Relaxed crystal structures

Rb2Cu2SnTe4 (Fmm2), relaxed in r2SCAN+rVV10:
{"group": "Fmm2", "cell": {"a": 11.96, "b": 12.662, "c": 7.27}, "sites": [["Rb", "8b", 0.25, 0.25, 0], ["Cu", "8d", 0.1117, 0, 0.096], ["Sn", "4a", 0, 0, 0.5215], ["Te", "8c", 0, 0.1598, 0.2522], ["Te", "8d", 0.1826, 0, 0.7586]]}

Rb2Cu2SnTe4 (Ibam), relaxed in r2SCAN+rVV10:
{"group": "Ibam", "cell": {"a": 5.91, "b": 12.948, "c": 15.141}, "sites": [["Rb", "8j", 0.2417, 0.1186, 0], ["Cu", "8g", 0, 0.2392, 0.25], ["Sn", "4b", 0.5, 0, 0.25], ["Te", "16k", 0.2441, 0.3661, 0.1441]]}

NaCuTe2 (P21/c), relaxed in r2SCAN+rVV10:
{"group": "P2_1/c", "cell": {"a": 6.385, "b": 6.087, "c": 10.805, "beta": 87.2}, "sites": [["Na", "4e", 0.3257, 0.0188, 0.329], ["Cu", "4e", -0.0008, 0.0975, 0.1051], ["Te", "4e", 0.3047, 0.8298, 0.0448], ["Te", "4e", 0.1706, 0.4524, 0.1897]]}
